Relaxed point defects in Hf3Si2 (P4/mbm)

Each is one defect in a periodic cell, named by the atoms that it adds and removes. Nearby atoms may have rearranged, and its site needn't be the most stable one. Unless it was free, the lattice is the bulk crystal's, which may come from another functional.

Na in place of one Hf atom (Hf35NaSi24), relaxed in r2SCAN:
60
Lattice="7.0014 7.0014 0 -7.0014 7.0014 0 0 0 10.9753" pbc="T T T"
Na 0 0 0
Si 0.88 2.691 0
Hf -3.501 3.501 0
Hf 3.501 3.501 0
Si -0.861 4.379 0
Si -4.31 6.121 0
Si 2.623 6.14 0
Hf 0 7.001 0
Si -2.623 7.863 0
Si 4.31 7.882 0
Si 0.861 9.624 0
Si -0.88 11.312 0
Hf -1.221 2.306 1.831
Hf 1.214 4.72 1.83
Hf -2.281 5.787 1.83
Hf 4.696 5.78 1.831
Hf -4.696 8.223 1.831
Hf 2.281 8.216 1.83
Hf -1.214 9.282 1.83
Hf 1.221 11.697 1.831
Hf -3.501 3.501 3.641
Hf 3.501 3.501 3.641
Si 0.866 2.627 3.656
Si -0.864 4.364 3.657
Si -4.374 6.136 3.656
Si 2.637 6.137 3.657
Hf 0 7.001 3.673
Si -2.637 7.866 3.657
Si 4.374 7.867 3.656
Si 0.864 9.639 3.657
Si -0.866 11.376 3.656
Hf 0 0 3.758
Hf -1.221 2.3 5.488
Hf 1.214 4.713 5.488
Hf -2.288 5.788 5.488
Hf 4.701 5.781 5.488
Hf -4.701 8.222 5.488
Hf 2.288 8.215 5.488
Hf -1.214 9.29 5.488
Hf 1.221 11.703 5.488
Hf 0 0 7.218
Si 0.866 2.627 7.32
Hf -3.501 3.501 7.334
Hf 3.501 3.501 7.334
Si -0.864 4.364 7.319
Si -4.374 6.136 7.32
Si 2.637 6.137 7.319
Hf 0 7.001 7.303
Si -2.637 7.866 7.319
Si 4.374 7.867 7.32
Si 0.864 9.639 7.319
Si -0.866 11.376 7.32
Hf -1.221 2.306 9.144
Hf 1.214 4.72 9.145
Hf -2.281 5.787 9.145
Hf 4.696 5.78 9.144
Hf -4.696 8.223 9.144
Hf 2.281 8.216 9.145
Hf -1.214 9.282 9.145
Hf 1.221 11.697 9.144

Na in place of one Si atom (Hf36NaSi23), relaxed in r2SCAN:
60
Lattice="7.0014 7.0014 0 -7.0014 7.0014 0 0 0 10.9753" pbc="T T T"
Si 0.866 2.643 0
Hf -3.504 3.518 0
Si -0.857 4.367 0
Si -4.375 6.127 0
Na 2.604 6.105 0
Hf -6.984 6.998 0
Hf -0.08 7.012 0
Si -2.648 7.854 0
Si 4.416 7.916 0
Si 0.866 9.618 0
Hf -3.491 10.422 0
Si -0.884 11.368 0
Hf -1.198 2.302 1.841
Hf -2.296 5.779 1.826
Hf -4.723 8.206 1.826
Hf -1.21 9.292 1.827
Hf 1.209 11.711 1.828
Hf 1.13 4.63 1.905
Hf 4.814 5.797 1.884
Hf 2.296 8.315 1.884
Hf 3.499 3.503 3.633
Si 2.639 6.14 3.586
Hf 0.002 6.999 3.633
Si -2.633 7.869 3.648
Si 0.868 2.62 3.686
Hf -3.504 3.504 3.675
Si -0.881 4.368 3.686
Si -4.366 6.137 3.66
Hf -6.998 6.998 3.675
Si 4.376 7.877 3.667
Si 0.86 9.642 3.683
Si -0.86 11.362 3.683
Hf -1.213 2.288 5.488
Hf 1.235 4.736 5.488
Hf -2.294 5.811 5.488
Hf 4.699 5.791 5.488
Hf -4.691 8.209 5.488
Hf 2.291 8.199 5.488
Hf -1.231 9.271 5.488
Hf 1.222 11.724 5.488
Si 0.868 2.62 7.29
Hf -3.504 3.504 7.301
Hf 3.499 3.503 7.343
Si -0.881 4.368 7.29
Si -4.366 6.137 7.315
Hf -6.998 6.998 7.301
Hf 0.002 6.999 7.343
Si -2.633 7.869 7.327
Si 4.376 7.877 7.308
Si 0.86 9.642 7.293
Si -0.86 11.362 7.293
Si 2.639 6.14 7.389
Hf -1.198 2.302 9.134
Hf 1.13 4.63 9.071
Hf -2.296 5.779 9.15
Hf 4.814 5.797 9.091
Hf -4.723 8.206 9.15
Hf 2.296 8.315 9.091
Hf -1.21 9.292 9.148
Hf 1.209 11.711 9.148
